Relaxed point defects in TiRu (Pm-3m)

Each is one defect in a periodic cell, named by the atoms that it adds and removes. Nearby atoms may have rearranged, and its site needn't be the most stable one. Unless it was free, the lattice is the bulk crystal's, which may come from another functional.

Au in place of one Ti atom (AuRu32Ti31), relaxed in r2SCAN:
64
Lattice="6.1326 -6.1326 -6.1326 6.1326 6.1326 -6.1326 6.1326 6.1326 6.1326" pbc="T T T"
Ti 9.198 0.003 -9.192
Ru 7.666 -1.524 -7.66
Ru 7.665 1.528 -7.66
Ru 10.741 1.531 -7.657
Ti 6.137 -3.157 -6.131
Ti 6.136 0.002 -6.131
Ti 9.202 0.002 -6.131
Ti 9.208 3.064 -6.131
Ti 12.269 3.068 -6.131
Ti 6.137 3.16 -6.131
Ru 4.608 -1.524 -4.602
Ru 7.665 -1.524 -4.602
Ru 4.608 1.528 -4.602
Ru 7.665 1.528 -4.602
Ru 10.741 1.531 -4.605
Ru 10.743 4.606 -4.602
Ru 13.795 4.606 -4.602
Ru 4.543 -4.538 -4.539
Ru 4.543 4.542 -4.539
Ru 7.729 4.541 -4.538
Ti 6.137 6.135 -3.157
Ti 3.07 -3.064 -3.065
Ti 6.137 -3.059 -3.06
Ti 3.076 0.002 -3.07
Ti 6.136 0.002 -3.065
Ti 9.198 0.003 -3.07
Ti 3.071 3.069 -3.066
Ti 6.137 3.063 -3.06
Ti 9.203 3.068 -3.065
Ti 12.27 3.074 -3.07
Ti 9.208 6.135 -3.06
Ti 12.269 6.135 -3.065
Ru 1.596 -1.591 -1.592
Ru 1.596 1.595 -1.592
Ru 10.676 1.594 -1.592
Ru 4.61 -1.526 -1.527
Ru 7.662 -1.526 -1.527
Ru 4.61 1.531 -1.527
Ru 7.662 1.531 -1.527
Ru 4.608 4.606 -1.525
Ru 7.666 4.606 -1.525
Ru 10.741 4.609 -1.527
Ru 7.665 7.664 -1.525
Ru 10.741 7.661 -1.527
Au 0.005 0.003 0.002
Ti 2.977 0.003 0.002
Ti 6.136 0.002 0.001
Ti 9.293 0.002 0.002
Ti 3.075 3.074 0.002
Ti 6.136 3.068 0.001
Ti 9.198 3.074 0.002
Ti 6.136 6.135 0.001
Ti 9.202 6.135 0.001
Ti 9.198 9.196 0.002
Ru 4.61 1.531 1.53
Ru 7.662 1.531 1.53
Ru 4.608 4.606 1.527
Ru 7.665 4.606 1.527
Ru 7.665 7.664 1.527
Ru 1.597 1.595 1.595
Ti 3.071 3.07 3.069
Ti 6.137 3.063 3.062
Ti 6.137 6.135 3.159
Ru 4.543 4.542 4.542
